Relaxed surfaces of Li5Mo8Be2Si14N32 (P-3m1)

Miller indices refer to the conventional cell with roughly a = 5.8 Å, c = 20.1 Å. A slab's termination, or an adsorbate's site, needn't be the most stable one. Unless it was free, the lattice is the bulk crystal's, which may come from another functional.

A (0001) slab (4 Be, 10 Li, 16 Mo, 64 N and 28 Si atoms), relaxed in r2SCAN+rVV10:
122
Lattice="5.777 0 0 0 10.006 0 0 0 35.0307" pbc="T T F"
Li 0 0.012 7.33
N 0 1.634 8.912
N 1.445 4.164 8.934
N 4.332 4.164 8.934
N 0 6.674 8.947
N 2.888 6.673 8.925
N 1.419 9.19 8.904
N 4.358 9.19 8.904
N 2.888 1.662 8.964
Si 0 3.338 9.442
Si 2.888 8.335 9.427
Si 1.457 0.842 9.518
Si 4.32 0.842 9.518
Si 2.888 3.343 9.47
Si 1.446 5.832 9.458
Si 4.331 5.832 9.458
Si 0 8.315 9.507
N 2.888 8.353 11.149
N 1.436 0.828 11.21
N 4.341 0.828 11.21
N 0 3.319 11.164
N 2.888 3.336 11.189
N 1.45 5.834 11.178
N 4.327 5.834 11.178
N 0 8.351 11.2
Mo 1.43 2.512 12.434
Mo 4.347 2.512 12.434
Mo 0 4.985 12.417
Mo 2.888 5.003 12.422
Mo 1.462 7.51 12.422
Mo 4.315 7.51 12.422
Mo 0 10.005 12.449
Mo 2.888 9.986 12.438
N 1.451 0.837 13.68
N 4.326 0.837 13.68
N 0 3.34 13.664
N 2.888 3.335 13.671
N 1.439 5.839 13.662
N 4.338 5.839 13.662
N 0 8.324 13.671
N 2.888 8.332 13.662
Be 0 3.337 15.329
Be 2.888 8.336 15.328
Si 1.411 0.814 15.373
Si 4.366 0.814 15.373
Si 2.888 3.375 15.365
Si 1.478 5.817 15.357
Si 4.299 5.817 15.357
Si 0 8.376 15.365
N 0 1.646 16.001
N 2.888 1.669 15.977
N 1.463 4.181 15.993
N 4.314 4.181 15.993
N 2.888 6.647 15.989
N 0 6.668 15.967
N 1.425 9.18 15.997
N 4.352 9.18 15.997
Li 1.444 2.502 17.515
Li 4.333 2.502 17.515
Li 0 5.009 17.508
Li 2.888 5.006 17.509
Li 1.444 7.505 17.515
Li 4.333 7.505 17.515
Li 0 10.003 17.522
Li 2.888 10 17.523
N 1.426 0.822 19.038
N 4.351 0.822 19.038
N 2.888 3.357 19.03
N 1.463 5.829 19.033
N 4.314 5.829 19.033
N 0 8.362 19.042
N 0 3.334 19.054
N 2.888 8.341 19.064
Si 0 1.628 19.666
Be 2.888 1.666 19.702
Si 1.478 4.189 19.658
Si 4.299 4.189 19.658
Si 2.888 6.633 19.666
Be 0 6.673 19.702
Si 1.411 9.192 19.674
Si 4.366 9.192 19.674
N 0 1.668 21.36
N 2.888 1.663 21.367
N 1.438 4.166 21.35
N 4.339 4.166 21.35
N 0 6.677 21.369
N 2.888 6.685 21.36
N 1.449 9.17 21.369
N 4.328 9.17 21.369
Mo 0 0 22.608
Mo 2.888 0.018 22.613
Mo 1.458 2.491 22.597
Mo 4.319 2.491 22.597
Mo 0 5.023 22.592
Mo 2.888 5.004 22.582
Mo 1.427 7.499 22.609
Mo 4.35 7.499 22.609
N 0 1.667 23.842
N 1.452 4.175 23.82
N 4.325 4.175 23.82
N 2.888 6.658 23.831
N 2.888 1.684 23.867
N 0 6.656 23.882
N 1.439 9.175 23.853
N 4.338 9.175 23.853
Si 1.431 4.161 25.512
Si 4.346 4.161 25.512
Si 2.888 6.694 25.523
Si 0 1.66 25.561
Si 2.888 1.665 25.589
Si 0 6.674 25.604
Si 1.442 9.177 25.573
Si 4.335 9.177 25.573
N 1.443 0.839 26.096
N 4.334 0.839 26.096
N 0 3.341 26.066
N 2.888 3.369 26.119
N 1.47 5.819 26.126
N 4.307 5.819 26.126
N 0 8.336 26.106
N 2.888 8.335 26.084
Li 2.888 4.991 27.701

A (10-10) slab (6 Be, 15 Li, 24 Mo, 96 N and 42 Si atoms), relaxed in r2SCAN+rVV10:
183
Lattice="5.777 0 0 0 20.4507 0 0 0 29.589" pbc="T T F"
Li 4.285 19.497 6.882
Mo 1.435 5.189 7.422
Mo 4.347 5.189 7.421
N 0.003 3.914 8.076
N 0.002 6.489 8.131
Si 2.897 8.195 8.056
N 0.001 11.765 8.139
Si 2.897 2.159 8.152
N 2.892 3.922 8.184
N 2.891 6.424 8.184
Si 5.773 8.301 8.163
N 2.896 11.659 8.229
N 2.922 18.893 8.165
N 5.724 18.923 8.165
Be 0.01 2.344 8.528
Si 1.45 12.291 8.746
Si 4.335 12.302 8.758
Si 1.428 18.322 8.763
N 1.496 14.053 8.932
N 4.302 14.068 8.949
N 4.362 16.539 8.922
N 1.379 16.579 8.898
Si 4.334 18.263 8.913
N 1.446 1.659 9.062
N 4.348 1.655 9.061
N 1.476 8.65 9.089
N 4.304 8.651 9.1
Li 0.019 20.42 9.444
Mo 2.872 15.243 9.564
Mo 0.021 15.384 9.584
Li 2.877 20.329 9.591
Li 2.896 10.338 9.693
Mo 0.002 5.141 9.852
Mo 2.89 5.145 9.872
N 1.464 11.816 10.598
N 4.316 11.812 10.601
N 1.445 18.893 10.56
N 4.311 18.883 10.616
Si 1.492 2.182 10.709
Si 4.294 2.18 10.709
N 1.445 3.904 10.708
N 4.335 3.903 10.708
N 1.443 6.36 10.714
N 4.336 6.359 10.716
Si 1.442 8.086 10.713
Si 4.337 8.084 10.72
Si 0.002 12.307 11.339
N 2.884 16.534 11.323
Si 2.864 18.258 11.304
Be 5.776 18.266 11.319
Si 2.89 12.384 11.358
N 2.892 14.122 11.352
N 5.775 14.072 11.375
N 5.767 16.525 11.361
N 0.003 1.613 11.55
N 2.893 1.583 11.535
N 0.002 8.568 11.563
N 2.889 8.604 11.554
Li 1.385 20.33 12.116
Li 4.356 20.332 12.124
Mo 1.424 15.33 12.177
Mo 4.347 15.333 12.188
Mo 1.457 5.119 12.391
Mo 4.32 5.118 12.391
N 0.001 11.841 13.089
N 2.889 11.9 13.066
N 2.878 18.855 13.056
N 5.774 18.904 13.083
Be 2.888 2.183 13.217
N 2.888 3.886 13.208
N 5.776 3.87 13.207
N 0 6.336 13.232
N 2.888 6.389 13.229
Si 0.001 8.04 13.204
Si 2.889 8.126 13.225
Si 5.775 2.157 13.253
Si 1.451 12.409 13.855
Si 4.328 12.408 13.856
N 1.434 14.121 13.875
N 4.34 14.122 13.878
N 1.444 16.581 13.86
N 4.328 16.581 13.862
Si 1.411 18.291 13.893
Si 4.355 18.293 13.886
N 1.428 1.562 14.051
N 4.344 1.563 14.054
N 1.421 8.612 14.06
N 4.357 8.612 14.059
Mo 2.886 15.347 14.715
Mo 0 15.356 14.7
Li 2.878 0 14.795
Li 5.771 0 14.795
Li 0.006 10.225 14.795
Mo 0 5.095 14.889
Mo 2.886 5.104 14.874
N 1.421 11.838 15.529
N 4.357 11.839 15.53
N 1.428 18.889 15.538
N 4.344 18.888 15.535
Si 1.411 2.159 15.696
Si 4.355 2.158 15.703
N 1.444 3.87 15.729
N 4.328 3.87 15.727
N 1.434 6.329 15.714
N 4.34 6.329 15.711
Si 1.451 8.041 15.734
Si 4.328 8.043 15.733
Si 5.775 18.294 16.336
Si 2.889 12.324 16.364
Si 0.001 12.41 16.385
N 0 14.114 16.357
N 2.888 14.062 16.36
N 2.888 16.565 16.381
N 5.776 16.58 16.382
Be 2.888 18.268 16.372
N 5.774 1.547 16.506
N 2.878 1.596 16.533
N 0.001 8.61 16.5
N 2.889 8.551 16.523
Mo 1.457 15.332 17.198
Mo 4.32 15.332 17.198
Mo 1.424 5.121 17.412
Mo 4.347 5.118 17.401
Li 1.385 0.121 17.473
Li 4.356 0.119 17.465
N 2.889 11.847 18.035
N 0.002 11.883 18.026
N 0.003 18.838 18.039
N 2.893 18.868 18.054
N 5.767 3.925 18.228
N 2.892 6.329 18.237
N 5.775 6.379 18.214
Si 2.89 8.067 18.231
Si 2.864 2.193 18.285
Be 5.776 2.184 18.27
N 2.884 3.916 18.266
Si 0.002 8.144 18.25
Si 1.442 12.365 18.876
Si 4.337 12.366 18.869
N 1.443 14.091 18.875
N 4.336 14.092 18.873
N 1.445 16.546 18.881
N 4.335 16.548 18.881
Si 1.492 18.269 18.88
Si 4.294 18.271 18.88
N 1.445 1.558 19.029
N 4.311 1.567 18.973
N 1.464 8.635 18.991
N 4.316 8.639 18.988
Mo 0.002 15.31 19.737
Mo 2.89 15.306 19.717
Li 2.896 10.112 19.896
Li 2.877 0.121 19.998
Mo 0.021 5.066 20.005
Mo 2.872 5.208 20.025
Li 0.019 0.031 20.145
N 1.476 11.801 20.5
N 4.304 11.8 20.489
N 1.446 18.792 20.527
N 4.348 18.795 20.528
N 4.302 6.383 20.64
Si 4.334 2.188 20.676
N 1.379 3.872 20.691
N 4.362 3.912 20.667
N 1.496 6.398 20.657
Si 1.428 2.129 20.826
Si 4.335 8.149 20.831
Si 1.45 8.16 20.843
Be 0.01 18.106 21.061
N 5.724 1.528 21.424
N 2.922 1.558 21.424
N 2.896 8.792 21.36
Si 5.773 12.15 21.426
N 2.891 14.027 21.405
N 2.892 16.528 21.405
Si 2.897 18.292 21.437
N 0.001 8.686 21.45
Si 2.897 12.255 21.533
N 0.002 13.962 21.458
N 0.003 16.537 21.513
Mo 1.435 15.262 22.167
Mo 4.347 15.262 22.168
Li 4.285 0.954 22.707

A (11-21) slab (8 Be, 20 Li, 32 Mo, 128 N and 56 Si atoms), relaxed in r2SCAN+rVV10 with the first 94 atoms held:
244
Lattice="10.006 0 0 5.003 20.6537 0 0 0 26.9751" pbc="T T F"
Li 5.003 19.442 11.354
Li 10.006 19.442 11.354
N 3.357 0.293 11.566
N 8.338 0.314 11.569
N 4.182 10.716 11.602
N 9.185 10.722 11.558
Si 6.632 0.916 11.654
Be 1.668 0.952 11.659
Si 5.843 11.312 11.653
Si 10.846 11.309 11.674
N 1.668 2.603 11.892
N 6.679 2.593 11.891
N 5.832 12.987 11.908
N 10.835 12.99 11.893
Mo 5.003 3.811 12.063
Mo 10.027 3.824 12.065
Mo 7.515 14.201 12.09
Mo 12.518 14.207 12.054
N 6.662 5.039 12.237
N 1.668 5.097 12.245
N 5.841 15.436 12.239
N 10.844 15.434 12.254
Si 6.683 6.718 12.474
Si 1.668 6.804 12.486
N 8.338 7.258 12.55
Si 5.818 17.108 12.516
Si 10.821 17.117 12.45
N 3.361 7.309 12.557
N 9.183 17.738 12.553
N 14.186 17.733 12.59
Li 5.003 8.913 12.784
Li 7.505 19.24 12.784
Li 12.508 19.24 12.784
N 0.823 0.088 13.015
N 5.826 0.093 12.978
N 6.645 10.517 13.01
N 11.674 10.568 13.017
Si 4.188 0.718 13.051
Si 9.191 0.709 13.117
Si 8.338 11.022 13.082
Si 3.323 11.108 13.094
N 4.165 2.39 13.328
N 9.168 2.392 13.314
N 8.338 12.729 13.323
N 3.344 12.786 13.331
Mo 2.491 3.624 13.477
Mo 7.494 3.619 13.513
Mo 5.003 14.015 13.504
Mo 9.985 14.002 13.502
N 4.174 4.839 13.659
N 9.177 4.836 13.674
N 8.338 15.223 13.675
N 13.333 15.233 13.676
Si 4.163 6.514 13.914
Si 9.166 6.517 13.893
Be 8.338 16.874 13.908
Si 13.38 16.91 13.913
N 5.824 7.11 13.965
N 10.827 7.104 14.009
N 6.649 17.533 14.001
N 11.674 17.512 13.998
Li 5.003 19.038 14.214
Li 10.006 19.038 14.214
N 4.182 10.318 14.418
N 13.363 20.542 14.426
N 8.338 20.563 14.429
Si 1.629 0.512 14.514
Be 6.671 0.548 14.519
N 9.185 10.312 14.463
Si 5.843 10.905 14.534
Si 10.846 10.908 14.513
N 1.676 2.189 14.751
N 6.671 2.199 14.753
N 5.832 12.586 14.753
N 10.835 12.583 14.768
Mo 5.024 3.42 14.925
Mo 10.006 3.407 14.923
Mo 7.515 13.803 14.915
Mo 12.518 13.797 14.95
N 1.659 4.635 15.097
N 6.671 4.693 15.105
N 5.841 15.03 15.114
N 10.844 15.032 15.099
Si 1.68 6.314 15.334
Si 6.671 6.4 15.346
Si 5.818 16.713 15.31
N 3.335 6.854 15.41
N 8.364 6.905 15.417
Si 10.821 16.704 15.376
N 9.183 17.329 15.45
N 14.186 17.334 15.413
Li 10.006 8.509 15.644
Li 7.505 18.836 15.644
Li 12.508 18.836 15.644
Li 6.31 19.682 7.187
N 6.704 11.29 7.344
N 11.691 11.364 7.321
N 0.769 0.857 7.381
N 8.523 13.544 7.432
N 3.553 13.58 7.424
N 8.957 3.159 7.487
Si 8.173 11.929 7.601
Si 3.167 11.964 7.596
Si 9.322 1.538 7.687
N 8.993 5.707 7.828
Mo 4.979 14.813 7.837
N 13.516 16.098 7.831
Mo 7.55 4.425 7.853
Mo 9.892 14.858 7.85
N 8.524 16.081 7.922
Si 9.351 7.208 8.433
N 10.763 7.996 8.433
N 6.77 18.311 8.384
N 11.716 18.35 8.441
Be 8.16 17.561 8.469
Si 13.181 17.57 8.531
Li 9.839 19.87 8.53
N 4.177 11.157 8.743
Si 5.85 11.619 8.728
Si 10.862 11.681 8.716
N 3.302 0.612 8.803
N 8.288 0.789 8.822
Si 1.71 1.255 8.775
N 9.198 11.139 8.771
N 1.626 2.979 9.031
N 6.58 3.038 8.973
N 5.857 13.382 9.024
N 10.861 13.403 9.03
Be 6.819 1.455 9.144
Mo 10.104 4.223 9.125
Mo 7.491 14.623 9.126
Mo 12.518 14.613 9.128
Mo 5.037 4.266 9.23
N 1.613 5.434 9.362
N 6.597 5.522 9.354
N 5.856 15.833 9.393
N 10.873 15.827 9.394
Si 1.776 7.172 9.512
Si 5.841 17.588 9.533
Si 6.608 7.318 9.577
N 3.336 7.686 9.718
Si 10.835 17.554 9.657
Li 12.564 19.739 9.677
N 8.34 7.69 9.758
N 9.192 18.108 9.758
N 14.205 18.113 9.762
Li 7.403 19.702 9.809
Li 10.241 9.249 9.914
N 0.846 0.525 10.208
N 5.828 0.545 10.15
Si 4.125 1.093 10.191
N 6.662 10.991 10.184
N 11.636 10.954 10.177
Si 3.324 11.394 10.229
Si 8.323 11.476 10.243
Si 9.256 1.098 10.251
N 4.163 2.813 10.437
N 3.332 13.149 10.444
N 8.348 13.195 10.449
N 9.185 2.822 10.452
Mo 2.487 4.026 10.599
Mo 7.496 4.032 10.608
Mo 5.003 14.401 10.63
Mo 10.025 14.414 10.633
N 4.177 5.242 10.813
N 9.182 5.232 10.774
N 8.334 15.627 10.799
N 13.344 15.612 10.783
Si 4.13 6.993 10.967
Si 9.201 6.943 11.085
N 10.833 7.492 11.147
Si 8.355 17.33 11.076
Be 13.336 17.294 11.103
N 5.819 7.49 11.179
N 6.663 17.878 11.176
N 11.655 17.901 11.182
N 10.822 20.355 15.819
Si 4.234 0.332 15.9
N 11.688 10.148 15.861
N 6.691 10.209 15.873
N 5.827 20.391 15.865
Si 9.124 0.282 15.974
Si 3.371 10.574 16.004
Si 8.361 10.655 16.009
N 4.186 2.017 16.205
N 9.159 1.997 16.222
N 3.372 12.337 16.22
N 8.365 12.397 16.222
Mo 2.491 3.206 16.376
Mo 7.488 3.22 16.401
Mo 9.997 13.616 16.449
N 4.173 4.412 16.546
N 9.173 4.447 16.515
Mo 4.984 13.591 16.453
N 13.365 14.82 16.524
N 8.363 14.852 16.52
Si 4.186 6.13 16.717
N 5.81 6.694 16.806
N 10.821 6.692 16.792
Si 8.397 16.578 16.833
Be 13.326 16.576 16.803
N 6.692 17.09 16.797
N 11.694 17.13 16.79
Si 9.131 6.178 16.864
Be 1.814 0.338 17.083
Li 10.024 18.627 17.052
Li 4.782 18.709 17.122
N 9.262 9.878 17.175
Si 5.687 10.678 17.191
Si 10.688 10.668 17.199
N 13.273 20.079 17.176
N 8.304 20.258 17.196
N 4.246 9.892 17.282
Si 6.696 0.076 17.374
N 6.625 1.778 17.639
N 1.568 1.809 17.704
Mo 7.462 13.479 17.743
Mo 12.448 13.515 17.724
Mo 10.034 3.083 17.766
N 6.034 12.16 17.838
N 11.011 12.16 17.814
Mo 5.089 3.029 17.873
N 1.626 4.309 17.931
N 6.581 4.256 17.987
N 11.003 14.698 18.002
Si 5.605 16.322 17.954
N 6 14.698 18.09
N 3.321 6.518 18.186
N 8.319 6.483 18.246
N 9.233 16.989 18.226
N 4.215 17.099 18.186
Si 6.742 6.004 18.296
Si 1.57 6.089 18.329
Li 4.745 8.132 18.292
Si 10.887 16.436 18.253
Si 4.3 0.12 18.494
Li 12.742 18.377 18.493
N 10.719 19.901 18.586
Mo 2.514 2.906 19.141
N 3.942 1.573 19.192
Si 4.33 5.721 19.344
N 3.99 4.105 19.508
N 5.709 6.547 19.541
Li 9.986 18.237 19.574

A (10-11) slab (6 Be, 15 Li, 24 Mo, 96 N and 42 Si atoms), relaxed in r2SCAN+rVV10 with the first 77 atoms held:
183
Lattice="5.777 0 0 2.8885 21.0538 0 0 0 29.1591" pbc="T T F"
N 1.437 2.344 11.571
N 4.34 2.344 11.571
N 5.777 20.95 11.804
N 2.888 20.965 11.83
Si 4.343 11.097 11.984
Si 7.21 11.097 11.984
N 1.452 4.747 12.15
N 4.325 4.747 12.15
Li 2.888 8.744 12.274
Li 4.333 19.27 12.274
Li 7.221 19.27 12.274
N 4.325 12.741 12.398
N 7.229 12.741 12.398
Si 1.433 6.391 12.563
Si 4.343 6.391 12.563
N 2.888 17.591 12.743
N 5.777 17.576 12.717
N 4.34 15.143 12.976
N 7.214 15.143 12.976
Si 4.299 16.782 13.402
Si 7.255 16.782 13.402
Mo 1.462 3.154 13.492
Mo 4.315 3.154 13.492
N 5.777 6.724 13.496
N 2.888 6.78 13.483
N 1.467 10.122 13.456
N 4.31 10.122 13.456
Mo 2.888 13.749 13.498
Mo 5.777 13.731 13.515
Be 2.888 0.141 13.603
Si 5.777 0.097 13.632
N 2.888 1.761 13.999
N 5.777 1.753 13.988
N 4.314 20.347 14.265
N 7.24 20.347 14.265
Si 5.777 10.416 14.4
Si 2.888 10.498 14.432
N 5.777 4.149 14.593
N 2.888 4.208 14.598
Li 2.888 18.676 14.704
Li 5.777 18.676 14.704
N 2.888 12.149 14.815
N 5.777 12.091 14.809
Si 5.777 5.801 14.975
Si 2.888 5.882 15.007
N 4.314 17.005 15.142
N 7.24 17.005 15.142
N 2.888 14.545 15.419
N 5.777 14.537 15.408
Si 2.888 16.202 15.775
Be 5.777 16.157 15.804
Mo 5.777 2.549 15.909
Mo 2.888 2.567 15.892
N 5.777 9.518 15.924
N 2.888 9.575 15.911
Mo 4.351 13.144 15.915
Mo 7.203 13.144 15.915
N 1.422 6.177 15.951
N 4.355 6.177 15.951
Si 4.299 20.57 16.005
Si 7.255 20.57 16.005
N 1.452 1.155 16.431
N 4.325 1.155 16.431
N 2.888 19.761 16.664
N 5.777 19.776 16.69
Si 1.455 9.908 16.844
Si 4.322 9.908 16.844
N 1.437 3.558 17.009
N 4.34 3.558 17.009
Li 5.777 7.555 17.133
Li 4.333 18.082 17.133
Li 7.221 18.082 17.133
N 4.34 11.552 17.257
N 7.213 11.552 17.257
Si 1.455 5.202 17.423
Si 4.322 5.202 17.423
N 2.888 16.387 17.577
Li 7.259 12.228 7.01
N 1.427 6.062 7.513
Si 1.432 7.895 7.484
N 7.132 14.057 7.481
Li 4.395 20.27 7.537
Li 7.15 20.269 7.512
N 4.298 13.984 7.681
N 5.774 18.878 8.04
N 4.273 16.377 8.099
N 7.293 16.402 8.126
N 2.89 18.926 8.058
Mo 5.769 14.828 8.413
Si 2.898 1.303 8.536
Mo 2.853 15.05 8.486
Si 4.321 18.033 8.502
Si 7.231 18.056 8.508
Mo 4.346 4.487 8.71
Mo 1.431 4.63 8.654
Si 4.334 9.102 8.734
N 7.222 11.173 8.662
N 2.926 8.165 8.777
N 5.751 8.187 8.803
N 4.329 10.804 8.81
N 2.903 3.067 8.992
N 5.758 3.086 8.977
Be 5.771 1.447 9.103
N 1.434 0.617 9.419
N 4.347 0.604 9.426
Si 2.833 11.536 9.503
Si 5.83 11.546 9.493
N 2.901 5.448 9.808
N 5.769 5.487 9.828
N 2.929 13.237 9.921
N 5.73 13.26 9.916
Li 2.889 19.749 9.867
Li 5.774 19.778 9.859
Si 2.897 7.122 10.133
Si 5.779 7.185 10.189
N 4.345 18.154 10.341
N 7.209 18.154 10.344
N 2.904 15.657 10.503
N 5.769 15.664 10.502
Be 2.891 17.356 10.909
Si 5.775 17.359 10.883
Mo 2.881 3.756 11.027
Mo 5.787 3.765 11.032
Mo 4.323 14.289 11.036
Mo 7.232 14.28 11.008
Si 1.487 0.686 11.13
Si 4.291 0.688 11.135
N 1.473 7.396 11.14
N 2.885 10.707 11.13
N 5.779 10.764 11.107
N 4.311 7.418 11.157
N 5.785 16.37 17.584
N 4.325 13.934 17.851
N 7.231 13.926 17.853
Si 4.351 15.634 18.236
Si 7.209 15.618 18.226
N 2.885 5.522 18.303
N 5.779 5.572 18.284
N 1.419 8.916 18.275
N 4.364 8.91 18.268
Mo 1.434 2.02 18.372
Mo 4.346 2.011 18.389
Mo 2.89 12.509 18.395
Mo 5.776 12.517 18.41
Be 2.898 19.933 18.49
Si 5.76 19.986 18.511
N 2.881 0.628 18.848
N 5.79 0.625 18.867
N 4.357 19.172 19.052
N 7.206 19.306 19.094
Si 2.905 9.08 19.229
Si 5.768 9.16 19.299
N 2.884 3.022 19.523
N 5.774 3.041 19.562
N 2.895 10.737 19.743
Li 5.991 17.588 19.721
N 5.773 10.794 19.797
Si 2.923 4.709 19.887
Si 5.733 4.721 19.885
N 4.335 15.638 19.97
N 7.207 15.648 19.971
Be 2.888 14.878 20.329
Si 5.768 14.85 20.328
N 2.897 7.847 20.438
N 2.886 13.25 20.436
Si 1.442 7.053 20.533
N 5.772 7.869 20.462
N 1.439 5.37 20.608
N 5.779 13.206 20.551
N 4.328 5.319 20.651
Mo 5.866 1.221 20.799
Mo 2.812 1.376 20.838
Mo 4.274 11.818 20.806
Mo 7.281 11.814 20.803
Si 4.309 19.176 20.862
Si 7.243 19.455 20.881
N 4.253 20.947 21.053
N 4.353 0.154 21.399
Si 4.324 7.035 21.445
N 5.827 18.63 21.427
N 2.835 18.661 21.492
N 1.618 2.2 21.86
Li 7.235 17.812 22.546

A (10-11) slab (6 Be, 15 Li, 24 Mo, 96 N and 42 Si atoms), relaxed in r2SCAN+rVV10 with the first 76 atoms held:
183
Lattice="5.777 0 0 2.8885 21.0538 0 0 0 28.9939" pbc="T T F"
N 1.437 2.344 11.571
N 4.34 2.344 11.571
N 5.777 20.95 11.804
N 2.888 20.965 11.83
Si 4.343 11.097 11.984
Si 7.21 11.097 11.984
N 1.452 4.747 12.15
N 4.325 4.747 12.15
Li 2.888 8.744 12.274
Li 4.333 19.27 12.274
Li 7.221 19.27 12.274
N 4.325 12.741 12.398
N 7.229 12.741 12.398
Si 1.433 6.391 12.563
Si 4.343 6.391 12.563
N 2.888 17.591 12.743
N 5.777 17.576 12.717
N 4.34 15.143 12.976
N 7.214 15.143 12.976
Si 4.299 16.782 13.402
Si 7.255 16.782 13.402
Mo 1.462 3.154 13.492
Mo 4.315 3.154 13.492
N 5.777 6.724 13.496
N 2.888 6.78 13.483
N 1.467 10.122 13.456
N 4.31 10.122 13.456
Mo 2.888 13.749 13.498
Mo 5.777 13.731 13.515
Be 2.888 0.141 13.603
Si 5.777 0.097 13.632
N 2.888 1.761 13.999
N 5.777 1.753 13.988
N 4.314 20.347 14.265
N 7.24 20.347 14.265
Si 5.777 10.416 14.4
Si 2.888 10.498 14.432
N 5.777 4.149 14.593
N 2.888 4.208 14.598
Li 2.888 18.676 14.704
Li 5.777 18.676 14.704
N 2.888 12.149 14.815
N 5.777 12.091 14.809
Si 5.777 5.801 14.975
Si 2.888 5.882 15.007
N 4.314 17.005 15.142
N 7.24 17.005 15.142
N 2.888 14.545 15.419
N 5.777 14.537 15.408
Si 2.888 16.202 15.775
Be 5.777 16.157 15.804
Mo 5.777 2.549 15.909
Mo 2.888 2.567 15.892
N 5.777 9.518 15.924
N 2.888 9.575 15.911
Mo 4.351 13.144 15.915
Mo 7.203 13.144 15.915
N 1.422 6.177 15.951
N 4.355 6.177 15.951
Si 4.299 20.57 16.005
Si 7.255 20.57 16.005
N 1.452 1.155 16.431
N 4.325 1.155 16.431
N 2.888 19.761 16.664
N 5.777 19.776 16.69
Si 1.455 9.908 16.844
Si 4.322 9.908 16.844
N 1.437 3.558 17.009
N 4.34 3.558 17.009
Li 5.777 7.555 17.133
Li 4.333 18.082 17.133
Li 7.221 18.082 17.133
N 4.34 11.552 17.257
N 7.213 11.552 17.257
Si 1.455 5.202 17.423
Si 4.322 5.202 17.423
N 1.44 5.682 7.29
N 4.337 5.682 7.29
Li 5.777 10.593 7.368
Li 4.402 20.279 7.511
Li 7.152 20.279 7.511
Si 1.357 7.39 7.603
Si 4.42 7.39 7.603
N 4.37 14.022 7.647
N 7.184 14.022 7.647
N 5.777 18.882 8.032
N 4.243 16.401 8.119
N 7.311 16.401 8.119
N 2.888 18.928 8.052
N 2.888 7.789 8.477
Mo 5.777 14.809 8.463
Mo 2.888 15.103 8.535
Si 4.325 18.063 8.511
Si 7.229 18.063 8.511
Si 2.888 1.311 8.579
Mo 1.372 4.519 8.659
Mo 4.405 4.519 8.659
N 5.777 7.836 8.665
N 4.373 11.207 8.694
N 7.181 11.207 8.694
N 5.777 3.007 8.934
N 2.888 3.055 8.964
Be 5.777 1.408 9.089
N 1.438 0.577 9.428
N 4.339 0.577 9.428
Si 2.888 11.561 9.397
Si 5.777 11.6 9.521
N 2.888 5.387 9.786
N 5.777 5.435 9.855
N 2.888 13.3 9.95
Li 2.888 19.78 9.859
Li 5.777 19.812 9.851
N 5.777 13.328 10.001
Si 2.888 7.073 10.07
Si 5.777 7.139 10.214
N 4.346 18.172 10.339
N 7.208 18.172 10.339
N 2.888 15.695 10.522
N 5.777 15.696 10.539
Be 2.888 17.385 10.92
Si 5.777 17.383 10.894
Mo 2.888 3.736 11.036
Si 1.486 0.687 11.139
Si 4.291 0.687 11.139
Mo 5.777 3.734 11.056
N 1.484 7.391 11.118
N 4.293 7.391 11.118
N 2.888 10.733 11.124
N 5.777 10.786 11.131
Mo 4.322 14.311 11.056
Mo 7.232 14.311 11.056
N 2.888 16.323 17.548
N 5.777 16.372 17.607
N 4.343 13.919 17.857
N 7.211 13.919 17.857
N 2.888 5.517 18.295
N 5.777 5.578 18.276
N 1.4 8.914 18.276
N 4.377 8.914 18.276
Si 4.363 15.603 18.268
Si 7.191 15.603 18.268
Mo 1.442 2.039 18.372
Mo 4.335 2.039 18.372
Mo 2.888 12.504 18.389
Mo 5.777 12.492 18.386
Be 2.888 19.91 18.474
Si 5.777 19.957 18.499
N 2.888 0.616 18.827
N 5.777 0.602 18.844
N 4.343 19.271 19.086
N 7.211 19.271 19.086
Si 2.888 9.092 19.185
Si 5.777 9.107 19.344
N 2.888 3.053 19.616
N 5.777 3.069 19.599
N 2.888 10.762 19.735
Li 5.777 17.546 19.742
N 5.777 10.774 19.794
Si 2.888 4.755 19.892
Si 5.777 4.786 19.887
N 4.317 15.657 20.007
N 7.237 15.657 20.007
Be 2.888 14.802 20.249
N 5.777 13.251 20.321
N 2.888 7.89 20.363
N 2.888 13.219 20.401
Mo 5.777 1.246 20.642
N 1.445 5.381 20.633
N 4.332 5.381 20.633
N 5.777 7.874 20.618
Mo 2.888 1.26 20.684
Si 5.777 14.95 20.739
Mo 4.323 11.852 20.774
Mo 7.231 11.852 20.774
Si 4.33 19.334 20.901
Si 7.224 19.334 20.901
Li 2.888 16.935 21.103
N 1.452 0.11 21.225
N 4.325 0.11 21.225
Si 1.547 7.081 21.171
Si 4.23 7.081 21.171
N 5.777 18.666 21.396
N 2.888 18.738 21.467
